Relaxed structures from a DFT study of Co(iPr-amd)2 adsorbed on Si-terminated CoSi2(111) precovered with 5.4 Cl per nm²

They can include metastable forms and reference structures, such as a clean host or a free molecule. Learned potentials proposed many of the starting structures, and made any amorphous part.

A slab (Cl8Co48Si96), relaxed in rev-vdW-DF2 with the first 72 atoms held:
152
Lattice="13.1029 0 0 -6.5515 11.3475 0 0 0 27.5" pbc="T T F"
Si 4.368 0 6
Si 10.919 0 6
Si 1.092 1.891 6
Si 7.643 1.891 6
Si -2.184 3.783 6
Si 4.368 3.783 6
Si 1.092 5.674 6
Si 7.643 5.674 6
Si -2.184 7.565 6
Si 4.368 7.565 6
Si -5.46 9.456 6
Si 1.092 9.456 6
Co 2.184 0 6.772
Co 8.735 0 6.772
Co -1.092 1.891 6.772
Co 5.46 1.891 6.772
Co 2.184 3.783 6.772
Co 8.735 3.783 6.772
Co -1.092 5.674 6.772
Co 5.459 5.674 6.772
Co -4.368 7.565 6.772
Co 2.184 7.565 6.772
Co -1.092 9.456 6.772
Co 5.459 9.456 6.772
Si 0 0 7.544
Si 6.551 0 7.544
Si 3.276 1.891 7.544
Si 9.827 1.891 7.544
Si 0 3.783 7.544
Si 6.551 3.783 7.544
Si -3.276 5.674 7.544
Si 3.276 5.674 7.544
Si 0 7.565 7.544
Si 6.551 7.565 7.544
Si -3.276 9.456 7.544
Si 3.276 9.456 7.544
Si 2.184 0 9.088
Si 8.735 0 9.088
Si -1.092 1.891 9.088
Si 5.46 1.891 9.088
Si 2.184 3.783 9.088
Si 8.735 3.783 9.088
Si -1.092 5.674 9.088
Si 5.459 5.674 9.088
Si -4.368 7.565 9.088
Si 2.184 7.565 9.088
Si -1.092 9.456 9.088
Si 5.459 9.456 9.088
Co 0 0 9.861
Co 6.551 0 9.861
Co 3.276 1.891 9.861
Co 9.827 1.891 9.861
Co 0 3.783 9.861
Co 6.551 3.783 9.861
Co -3.276 5.674 9.861
Co 3.276 5.674 9.861
Co 0 7.565 9.861
Co 6.551 7.565 9.861
Co -3.276 9.456 9.861
Co 3.276 9.456 9.861
Si 4.368 0 10.633
Si 10.919 0 10.633
Si 1.092 1.891 10.633
Si 7.643 1.891 10.633
Si -2.184 3.783 10.633
Si 4.368 3.783 10.633
Si 1.092 5.674 10.633
Si 7.643 5.674 10.633
Si -2.184 7.565 10.633
Si 4.368 7.565 10.633
Si -5.46 9.456 10.633
Si 1.092 9.456 10.633
Si 0 -0.001 12.161
Si 3.295 1.89 12.18
Si 9.837 1.897 12.178
Si 0.003 3.8 12.167
Si 6.55 3.79 12.167
Si -3.269 5.679 12.184
Si 3.289 5.685 12.178
Si 0.008 7.568 12.17
Si 6.536 7.57 12.171
Si -3.262 9.46 12.181
Si 3.287 9.45 12.182
Si 0.009 11.341 12.173
Co 1.084 1.891 12.919
Co 7.636 1.901 12.922
Co 7.628 5.683 12.929
Co 7.636 9.463 12.924
Co 4.393 0.002 12.966
Co 10.941 0.005 12.955
Co -2.17 3.788 12.963
Co 4.39 3.789 12.978
Co 1.096 5.697 12.974
Co -2.163 7.57 12.959
Co 4.375 7.569 13.002
Co 1.097 9.444 12.959
Si 8.744 0.01 13.65
Si 2.194 3.789 13.614
Si 2.197 0.005 13.661
Si -1.086 1.9 13.724
Si 5.469 1.893 13.738
Si 8.737 3.796 13.673
Si -1.086 5.676 13.733
Si -4.364 7.575 13.658
Si -1.081 9.454 13.742
Si 5.464 9.456 13.737
Si 5.457 5.68 13.759
Si 2.204 7.571 13.755
Si 10.972 0.035 15.239
Si 1.099 1.877 15.179
Si 7.661 1.925 15.192
Si 7.655 5.698 15.199
Si -5.437 9.477 15.19
Si 1.12 9.479 15.232
Si -2.165 3.769 15.257
Si 4.408 3.787 15.292
Si 1.137 5.705 15.265
Si -2.159 7.567 15.251
Si 4.39 7.57 15.31
Si -2.136 11.345 15.263
Co 8.764 0.028 15.931
Co 2.187 3.749 15.867
Co 8.752 3.8 15.979
Co -4.338 7.579 15.955
Co -4.335 11.345 15.966
Co 5.485 1.864 16.09
Co 12.026 1.854 16.094
Co -1.099 5.632 16.065
Co 5.471 5.654 16.112
Co 2.192 7.56 16.104
Co -1.073 9.433 16.1
Co 5.481 9.444 16.08
Si 0.072 3.781 16.544
Si 0.097 0.003 16.603
Si 6.651 0.014 16.608
Si 3.226 1.874 16.57
Si 9.762 1.889 16.618
Si 6.636 3.792 16.632
Si 9.757 5.674 16.61
Si 0.005 7.546 16.583
Si 6.65 7.581 16.594
Si -3.333 9.442 16.613
Si 3.275 9.541 16.583
Si 3.235 5.568 16.725
Cl -0.551 2.725 18.341
Cl 5.955 2.693 18.385
Cl -0.613 6.527 18.385
Cl 6.022 6.503 18.36
Cl 2.672 8.466 18.352
Cl -0.616 10.294 18.369
Cl 5.946 10.261 18.358
Cl 2.965 5.144 18.782

A slab (Cl8Co48Si96), relaxed in rev-vdW-DF2 with the first 72 atoms held:
152
Lattice="13.1029 0 0 -6.5515 11.3475 0 0 0 27.5" pbc="T T F"
Si 4.368 0 6
Si 10.919 0 6
Si 1.092 1.891 6
Si 7.643 1.891 6
Si -2.184 3.783 6
Si 4.368 3.783 6
Si 1.092 5.674 6
Si 7.643 5.674 6
Si -2.184 7.565 6
Si 4.368 7.565 6
Si -5.46 9.456 6
Si 1.092 9.456 6
Co 2.184 0 6.772
Co 8.735 0 6.772
Co -1.092 1.891 6.772
Co 5.46 1.891 6.772
Co 2.184 3.783 6.772
Co 8.735 3.783 6.772
Co -1.092 5.674 6.772
Co 5.459 5.674 6.772
Co -4.368 7.565 6.772
Co 2.184 7.565 6.772
Co -1.092 9.456 6.772
Co 5.459 9.456 6.772
Si 0 0 7.544
Si 6.551 0 7.544
Si 3.276 1.891 7.544
Si 9.827 1.891 7.544
Si 0 3.783 7.544
Si 6.551 3.783 7.544
Si -3.276 5.674 7.544
Si 3.276 5.674 7.544
Si 0 7.565 7.544
Si 6.551 7.565 7.544
Si -3.276 9.456 7.544
Si 3.276 9.456 7.544
Si 2.184 0 9.088
Si 8.735 0 9.088
Si -1.092 1.891 9.088
Si 5.46 1.891 9.088
Si 2.184 3.783 9.088
Si 8.735 3.783 9.088
Si -1.092 5.674 9.088
Si 5.459 5.674 9.088
Si -4.368 7.565 9.088
Si 2.184 7.565 9.088
Si -1.092 9.456 9.088
Si 5.459 9.456 9.088
Co 0 0 9.861
Co 6.551 0 9.861
Co 3.276 1.891 9.861
Co 9.827 1.891 9.861
Co 0 3.783 9.861
Co 6.551 3.783 9.861
Co -3.276 5.674 9.861
Co 3.276 5.674 9.861
Co 0 7.565 9.861
Co 6.551 7.565 9.861
Co -3.276 9.456 9.861
Co 3.276 9.456 9.861
Si 4.368 0 10.633
Si 10.919 0 10.633
Si 1.092 1.891 10.633
Si 7.643 1.891 10.633
Si -2.184 3.783 10.633
Si 4.368 3.783 10.633
Si 1.092 5.674 10.633
Si 7.643 5.674 10.633
Si -2.184 7.565 10.633
Si 4.368 7.565 10.633
Si -5.46 9.456 10.633
Si 1.092 9.456 10.633
Si 6.553 0.014 12.167
Si 3.294 1.894 12.182
Si 9.843 1.89 12.185
Si -0.007 3.778 12.162
Si 6.547 3.794 12.17
Si -3.263 5.675 12.186
Si 3.295 5.674 12.175
Si -0.004 7.57 12.161
Si 6.536 7.568 12.174
Si -3.262 9.459 12.184
Si 3.293 9.456 12.177
Si 6.544 11.342 12.166
Co 1.08 1.884 12.919
Co 7.636 1.909 12.925
Co 1.078 5.67 12.93
Co 7.632 5.683 12.93
Co 1.081 9.47 12.933
Co 7.63 9.458 12.928
Co 4.391 0.006 12.969
Co -2.168 3.782 12.97
Co 4.389 3.788 12.997
Co -2.163 7.569 12.966
Co 4.38 7.565 13.024
Co 4.389 11.344 12.984
Si 8.739 0.013 13.646
Si 2.183 3.783 13.615
Si 2.17 7.57 13.592
Si 2.194 0.003 13.652
Si -1.086 1.886 13.742
Si 5.473 1.895 13.75
Si 8.742 3.796 13.675
Si -1.087 5.671 13.741
Si -4.361 7.574 13.662
Si -1.082 9.457 13.744
Si 5.468 5.675 13.771
Si 5.465 9.453 13.77
Si 1.122 1.89 15.183
Si 7.68 1.921 15.197
Si 1.13 5.673 15.214
Si 7.684 5.696 15.203
Si -5.419 9.474 15.197
Si 1.137 9.487 15.222
Si 4.441 -0.001 15.268
Si -2.133 3.773 15.27
Si 4.434 3.795 15.317
Si -2.121 7.563 15.263
Si 4.425 11.334 15.3
Si 4.434 7.573 15.362
Co 2.215 7.564 15.832
Co 2.242 0.005 15.947
Co 8.778 0.019 15.922
Co 2.216 3.767 15.879
Co 8.782 3.796 15.981
Co -4.308 7.578 15.958
Co -1.051 1.851 16.097
Co 5.508 1.86 16.099
Co -1.064 5.636 16.095
Co 5.518 5.645 16.119
Co -1.056 9.429 16.098
Co 5.513 9.433 16.124
Si 0.129 0.005 16.601
Si 6.67 0.006 16.619
Si 3.243 1.881 16.577
Si 9.787 1.879 16.61
Si 0.102 3.777 16.571
Si 6.668 3.783 16.639
Si 9.785 5.672 16.618
Si 0.108 7.565 16.564
Si 6.686 7.572 16.624
Si -3.312 9.451 16.603
Si 3.24 5.659 16.687
Si 3.233 9.446 16.712
Cl -0.552 6.519 18.349
Cl -0.524 2.719 18.364
Cl 5.971 2.699 18.393
Cl 6.086 6.476 18.382
Cl -0.607 10.282 18.37
Cl 6.077 10.276 18.372
Cl 2.927 5.44 18.757
Cl 2.931 9.189 18.779

A slab (Cl8Co48Si96), relaxed in rev-vdW-DF2 with the first 72 atoms held:
152
Lattice="13.1029 0 0 -6.5515 11.3475 0 0 0 27.5" pbc="T T F"
Si 4.368 0 6
Si 10.919 0 6
Si 1.092 1.891 6
Si 7.643 1.891 6
Si -2.184 3.783 6
Si 4.368 3.783 6
Si 1.092 5.674 6
Si 7.643 5.674 6
Si -2.184 7.565 6
Si 4.368 7.565 6
Si -5.46 9.456 6
Si 1.092 9.456 6
Co 2.184 0 6.772
Co 8.735 0 6.772
Co -1.092 1.891 6.772
Co 5.46 1.891 6.772
Co 2.184 3.783 6.772
Co 8.735 3.783 6.772
Co -1.092 5.674 6.772
Co 5.459 5.674 6.772
Co -4.368 7.565 6.772
Co 2.184 7.565 6.772
Co -1.092 9.456 6.772
Co 5.459 9.456 6.772
Si 0 0 7.544
Si 6.551 0 7.544
Si 3.276 1.891 7.544
Si 9.827 1.891 7.544
Si 0 3.783 7.544
Si 6.551 3.783 7.544
Si -3.276 5.674 7.544
Si 3.276 5.674 7.544
Si 0 7.565 7.544
Si 6.551 7.565 7.544
Si -3.276 9.456 7.544
Si 3.276 9.456 7.544
Si 2.184 0 9.088
Si 8.735 0 9.088
Si -1.092 1.891 9.088
Si 5.46 1.891 9.088
Si 2.184 3.783 9.088
Si 8.735 3.783 9.088
Si -1.092 5.674 9.088
Si 5.459 5.674 9.088
Si -4.368 7.565 9.088
Si 2.184 7.565 9.088
Si -1.092 9.456 9.088
Si 5.459 9.456 9.088
Co 0 0 9.861
Co 6.551 0 9.861
Co 3.276 1.891 9.861
Co 9.827 1.891 9.861
Co 0 3.783 9.861
Co 6.551 3.783 9.861
Co -3.276 5.674 9.861
Co 3.276 5.674 9.861
Co 0 7.565 9.861
Co 6.551 7.565 9.861
Co -3.276 9.456 9.861
Co 3.276 9.456 9.861
Si 4.368 0 10.633
Si 10.919 0 10.633
Si 1.092 1.891 10.633
Si 7.643 1.891 10.633
Si -2.184 3.783 10.633
Si 4.368 3.783 10.633
Si 1.092 5.674 10.633
Si 7.643 5.674 10.633
Si -2.184 7.565 10.633
Si 4.368 7.565 10.633
Si -5.46 9.456 10.633
Si 1.092 9.456 10.633
Si 6.543 0.016 12.174
Si 3.263 1.873 12.175
Si 9.833 1.883 12.182
Si -0.007 3.769 12.172
Si 6.57 3.789 12.165
Si -3.261 5.674 12.178
Si 3.286 5.678 12.169
Si -0.011 7.576 12.173
Si 6.569 7.575 12.172
Si -3.287 9.473 12.176
Si 3.276 9.468 12.178
Si 6.557 11.333 12.174
Co 4.378 3.765 12.918
Co 1.095 5.68 12.897
Co 4.375 7.584 12.946
Co 1.078 9.466 12.934
Co 4.367 0.009 12.987
Co 1.08 1.878 12.959
Co 7.645 1.909 12.958
Co 10.916 3.768 12.962
Co 7.672 5.68 12.974
Co -2.193 7.587 12.953
Co -5.458 9.458 13.002
Co 4.387 11.342 12.965
Si 2.183 3.786 13.65
Si 5.47 5.681 13.604
Si 2.179 0.003 13.745
Si 8.736 0.004 13.672
Si 5.465 1.896 13.728
Si 12.01 1.888 13.746
Si 8.752 3.789 13.744
Si -1.087 5.675 13.663
Si -4.359 7.575 13.75
Si 2.186 7.577 13.679
Si -1.094 9.471 13.728
Si 5.464 9.448 13.753
Si 1.09 1.947 15.238
Si 7.651 1.932 15.235
Si 4.359 3.781 15.19
Si 1.119 5.702 15.169
Si -2.15 7.592 15.235
Si 1.077 9.439 15.215
Si 4.381 11.335 15.25
Si 4.389 0.047 15.274
Si -2.156 3.788 15.252
Si 7.683 5.705 15.268
Si 4.372 7.558 15.255
Si 7.625 9.433 15.298
Co 5.451 5.634 15.848
Co 2.188 3.812 15.948
Co -1.066 5.689 15.955
Co 2.188 7.57 15.996
Co 2.192 11.343 15.971
Co 2.161 0 16.067
Co -1.093 1.901 16.108
Co 5.45 1.877 16.089
Co 8.745 3.765 16.095
Co 8.729 7.533 16.096
Co -1.092 9.445 16.073
Co 5.433 9.407 16.113
Si -3.272 9.461 16.536
Si 6.625 0.007 16.6
Si 13.084 0.001 16.559
Si 9.79 1.81 16.59
Si 3.244 1.973 16.602
Si 6.538 3.834 16.551
Si -3.178 5.683 16.622
Si 3.269 5.67 16.615
Si 0.041 7.492 16.641
Si 3.19 9.44 16.632
Si 0.065 3.901 16.678
Si 6.484 7.445 16.727
Cl 5.92 2.747 18.334
Cl -3.801 8.437 18.348
Cl 2.658 0.833 18.356
Cl -0.623 2.693 18.372
Cl 9.229 4.616 18.38
Cl -0.597 10.269 18.361
Cl 5.924 10.381 18.376
Cl 6.245 7.037 18.791

A slab (Cl8Co48Si96), relaxed in rev-vdW-DF2 with the first 72 atoms held:
152
Lattice="13.1029 0 0 -6.5515 11.3475 0 0 0 27.5" pbc="T T F"
Si 4.368 0 6
Si 10.919 0 6
Si 1.092 1.891 6
Si 7.643 1.891 6
Si -2.184 3.783 6
Si 4.368 3.783 6
Si 1.092 5.674 6
Si 7.643 5.674 6
Si -2.184 7.565 6
Si 4.368 7.565 6
Si -5.46 9.456 6
Si 1.092 9.456 6
Co 2.184 0 6.772
Co 8.735 0 6.772
Co -1.092 1.891 6.772
Co 5.46 1.891 6.772
Co 2.184 3.783 6.772
Co 8.735 3.783 6.772
Co -1.092 5.674 6.772
Co 5.459 5.674 6.772
Co -4.368 7.565 6.772
Co 2.184 7.565 6.772
Co -1.092 9.456 6.772
Co 5.459 9.456 6.772
Si 0 0 7.544
Si 6.551 0 7.544
Si 3.276 1.891 7.544
Si 9.827 1.891 7.544
Si 0 3.783 7.544
Si 6.551 3.783 7.544
Si -3.276 5.674 7.544
Si 3.276 5.674 7.544
Si 0 7.565 7.544
Si 6.551 7.565 7.544
Si -3.276 9.456 7.544
Si 3.276 9.456 7.544
Si 2.184 0 9.088
Si 8.735 0 9.088
Si -1.092 1.891 9.088
Si 5.46 1.891 9.088
Si 2.184 3.783 9.088
Si 8.735 3.783 9.088
Si -1.092 5.674 9.088
Si 5.459 5.674 9.088
Si -4.368 7.565 9.088
Si 2.184 7.565 9.088
Si -1.092 9.456 9.088
Si 5.459 9.456 9.088
Co 0 0 9.861
Co 6.551 0 9.861
Co 3.276 1.891 9.861
Co 9.827 1.891 9.861
Co 0 3.783 9.861
Co 6.551 3.783 9.861
Co -3.276 5.674 9.861
Co 3.276 5.674 9.861
Co 0 7.565 9.861
Co 6.551 7.565 9.861
Co -3.276 9.456 9.861
Co 3.276 9.456 9.861
Si 4.368 0 10.633
Si 10.919 0 10.633
Si 1.092 1.891 10.633
Si 7.643 1.891 10.633
Si -2.184 3.783 10.633
Si 4.368 3.783 10.633
Si 1.092 5.674 10.633
Si 7.643 5.674 10.633
Si -2.184 7.565 10.633
Si 4.368 7.565 10.633
Si -5.46 9.456 10.633
Si 1.092 9.456 10.633
Si 0.006 0.012 12.165
Si 3.29 1.895 12.18
Si 9.831 1.895 12.177
Si 0.008 3.797 12.168
Si 6.54 3.787 12.168
Si -3.269 5.677 12.18
Si 3.283 5.676 12.178
Si 0.009 7.557 12.171
Si 6.539 7.571 12.167
Si -3.263 9.457 12.179
Si 3.282 9.453 12.178
Si 0.006 11.339 12.168
Co 1.094 1.908 12.949
Co 7.631 1.898 12.923
Co 7.631 5.683 12.923
Co -5.467 9.466 12.926
Co 4.39 0 12.957
Co 10.939 0.006 12.952
Co -2.17 3.785 12.956
Co 4.374 3.783 12.986
Co 1.1 5.679 12.982
Co -2.164 7.567 12.956
Co 4.375 7.571 12.988
Co 1.093 9.445 12.955
Si 2.201 0.009 13.663
Si 8.74 0.009 13.655
Si -1.085 1.9 13.72
Si 5.465 1.889 13.734
Si 2.199 3.791 13.718
Si 8.732 3.794 13.665
Si -1.09 5.674 13.725
Si 5.46 5.676 13.735
Si -4.364 7.575 13.663
Si 2.197 7.57 13.733
Si -1.084 9.451 13.734
Si 5.466 9.465 13.729
Si 10.955 0.028 15.234
Si 1.106 1.906 15.215
Si 7.653 1.918 15.192
Si 10.916 3.768 15.244
Si 7.658 5.698 15.191
Si -2.175 7.564 15.246
Si -5.447 9.471 15.19
Si 1.109 9.482 15.226
Si -2.141 11.333 15.248
Si 4.4 3.771 15.28
Si 1.111 5.698 15.255
Si 4.407 7.607 15.277
Co 8.75 0.021 15.945
Co 8.745 3.795 15.972
Co -4.349 7.576 15.969
Co -4.345 11.342 15.965
Co 12.008 1.849 16.074
Co 5.472 1.859 16.095
Co 2.176 3.753 16.053
Co -1.112 5.633 16.063
Co 5.477 5.655 16.076
Co 2.181 7.565 16.073
Co -1.087 9.432 16.094
Co 5.472 9.445 16.087
Si 0.001 3.769 16.547
Si 0.085 0.005 16.59
Si 6.637 0.011 16.614
Si 3.246 1.811 16.581
Si 9.751 1.885 16.615
Si 6.633 3.793 16.614
Si 3.291 5.669 16.555
Si 9.747 5.666 16.614
Si -0.005 7.551 16.564
Si 6.639 7.579 16.608
Si -3.341 9.439 16.607
Si 3.265 9.536 16.597
Cl -0.594 2.732 18.355
Cl 5.958 2.71 18.382
Cl 2.719 4.693 18.389
Cl -0.608 6.541 18.377
Cl 5.955 6.473 18.358
Cl 2.668 8.403 18.353
Cl -0.633 10.277 18.369
Cl 5.938 10.272 18.352

A slab (C16Cl8Co49H34N4Si96, net moment 1.6 μB), relaxed in rev-vdW-DF2 with the first 72 atoms held:
207
Lattice="13.1029 0 0 -6.5515 11.3475 0 0 0 32.5" pbc="T T F"
Si 4.368 0 6
Si 10.919 0 6
Si 1.092 1.891 6
Si 7.643 1.891 6
Si -2.184 3.783 6
Si 4.368 3.783 6
Si 1.092 5.674 6
Si 7.643 5.674 6
Si -2.184 7.565 6
Si 4.368 7.565 6
Si -5.46 9.456 6
Si 1.092 9.456 6
Co 2.184 0 6.772
Co 8.735 0 6.772
Co -1.092 1.891 6.772
Co 5.46 1.891 6.772
Co 2.184 3.783 6.772
Co 8.735 3.783 6.772
Co -1.092 5.674 6.772
Co 5.459 5.674 6.772
Co -4.368 7.565 6.772
Co 2.184 7.565 6.772
Co -1.092 9.456 6.772
Co 5.459 9.456 6.772
Si 0 0 7.544
Si 6.551 0 7.544
Si 3.276 1.891 7.544
Si 9.827 1.891 7.544
Si 0 3.783 7.544
Si 6.551 3.783 7.544
Si -3.276 5.674 7.544
Si 3.276 5.674 7.544
Si 0 7.565 7.544
Si 6.551 7.565 7.544
Si -3.276 9.456 7.544
Si 3.276 9.456 7.544
Si 2.184 0 9.088
Si 8.735 0 9.088
Si -1.092 1.891 9.088
Si 5.46 1.891 9.088
Si 2.184 3.783 9.088
Si 8.735 3.783 9.088
Si -1.092 5.674 9.088
Si 5.459 5.674 9.088
Si -4.368 7.565 9.088
Si 2.184 7.565 9.088
Si -1.092 9.456 9.088
Si 5.459 9.456 9.088
Co 0 0 9.861
Co 6.551 0 9.861
Co 3.276 1.891 9.861
Co 9.827 1.891 9.861
Co 0 3.783 9.861
Co 6.551 3.783 9.861
Co -3.276 5.674 9.861
Co 3.276 5.674 9.861
Co 0 7.565 9.861
Co 6.551 7.565 9.861
Co -3.276 9.456 9.861
Co 3.276 9.456 9.861
Si 4.368 0 10.633
Si 10.919 0 10.633
Si 1.092 1.891 10.633
Si 7.643 1.891 10.633
Si -2.184 3.783 10.633
Si 4.368 3.783 10.633
Si 1.092 5.674 10.633
Si 7.643 5.674 10.633
Si -2.184 7.565 10.633
Si 4.368 7.565 10.633
Si -5.46 9.456 10.633
Si 1.092 9.456 10.633
Si 0.004 0.001 12.164
Si 3.269 1.888 12.165
Si 9.827 1.897 12.179
Si 0.001 3.776 12.169
Si 6.552 3.784 12.166
Si 3.274 5.667 12.163
Si 9.819 5.668 12.167
Si 0.002 7.563 12.178
Si 6.552 7.555 12.168
Si -3.282 9.454 12.179
Si 3.273 9.454 12.178
Si -0.001 11.346 12.165
Co 10.918 0.005 12.934
Co -2.186 7.564 12.938
Co 1.09 1.884 12.992
Co 7.649 1.892 12.959
Co -2.183 3.784 12.964
Co 4.365 3.777 12.978
Co 1.095 5.675 12.961
Co 7.644 5.667 12.997
Co 4.36 7.558 12.955
Co 1.09 9.457 12.953
Co 7.638 9.451 12.957
Co -2.189 11.338 12.955
Si 5.461 1.882 13.61
Si 2.179 3.783 13.633
Si -1.094 5.674 13.642
Si 5.453 5.672 13.631
Si 5.456 9.456 13.631
Si 12.007 1.889 13.656
Si 8.737 3.779 13.668
Si -4.364 7.564 13.652
Si 2.184 7.563 13.668
Si -1.092 9.453 13.663
Si -4.37 11.341 13.656
Si 2.184 11.346 13.663
Si 10.921 0.005 15.239
Si -2.177 7.565 15.247
Si 1.088 1.88 15.344
Si 7.658 1.887 15.287
Si -2.168 3.794 15.296
Si 4.369 3.788 15.328
Si 1.097 5.688 15.291
Si 4.358 7.564 15.283
Si 7.63 9.449 15.286
Si 1.084 9.466 15.268
Si -2.18 11.338 15.283
Si 7.663 5.672 15.351
Co 5.468 1.883 15.851
Co 12.005 1.886 15.927
Co 2.179 3.789 15.878
Co 8.757 3.777 15.941
Co -1.086 5.689 15.909
Co 5.464 5.685 15.877
Co -4.353 7.571 15.92
Co 5.449 9.459 15.896
Co -4.37 11.329 15.926
Co 2.179 7.579 15.957
Co -1.09 9.453 15.955
Co 2.189 11.344 15.951
Si 3.288 1.888 16.632
Si 9.835 1.877 16.594
Si 6.553 3.774 16.638
Si -0.006 7.57 16.615
Si -3.269 9.447 16.57
Si 3.286 9.47 16.566
Si 6.554 0.005 16.664
Si -0.003 3.793 16.66
Si -3.254 5.689 16.679
Si 3.279 5.681 16.652
Si 6.555 7.581 16.66
Si 6.538 11.335 16.674
Cl 3.238 1.865 18.73
Cl 6.587 3.754 18.738
Cl 3.303 5.634 18.75
Cl -0.027 3.793 18.762
Cl -3.244 5.685 18.794
Cl 6.58 7.582 18.765
Cl 0.001 11.344 18.778
Cl 6.497 11.337 18.788
H 3.912 8.71 19.348
H 2.234 9.344 19.266
H -2.281 9.463 19.411
H -3.849 10.297 19.566
H 9.324 1.97 19.738
C 3.055 9.06 19.943
C -3.108 9.685 20.104
H 3.923 10.994 20.126
H -3.601 8.741 20.375
H 2.713 8.212 20.548
H 1.019 6.543 20.566
C 9.506 1.87 20.824
C 3.48 10.244 20.805
H 4.219 0.128 20.936
H 5.007 2.08 20.88
H 10.564 1.613 20.964
H -1.993 7.015 21.082
H 9.316 2.851 21.275
H 5.411 9.391 21.316
C -2.593 10.477 21.312
C 8.601 0.817 21.387
H 7.215 3.041 21.387
N 2.329 10.855 21.47
C 0.987 6.251 21.626
N 7.347 1 21.816
H 1.812 5.545 21.803
H 0.046 5.711 21.801
C 4.546 9.841 21.828
C 5.275 2.335 21.913
N -1.338 9.961 21.873
Co 0.512 10.455 21.86
H -4.539 11.184 21.948
C -1.018 8.671 22.035
C 6.784 2.316 22.101
H 4.884 3.342 22.123
C -1.966 7.51 22.066
N 0.317 8.609 22.143
H -2.98 7.837 22.314
H 2.176 7.832 22.436
C -3.673 10.661 22.384
H 4.893 10.712 22.403
C 1.141 7.472 22.543
H 4.138 9.105 22.539
H 4.791 1.626 22.602
H -1.643 6.767 22.805
H -4.027 9.696 22.777
H -3.294 11.255 23.228
C 7.173 2.737 23.524
H 8.265 2.744 23.654
H 6.789 3.745 23.746
C 0.954 7.127 24.026
H -0.054 6.74 24.236
H 6.748 2.031 24.254
H 1.678 6.355 24.325
H 1.116 8.017 24.651
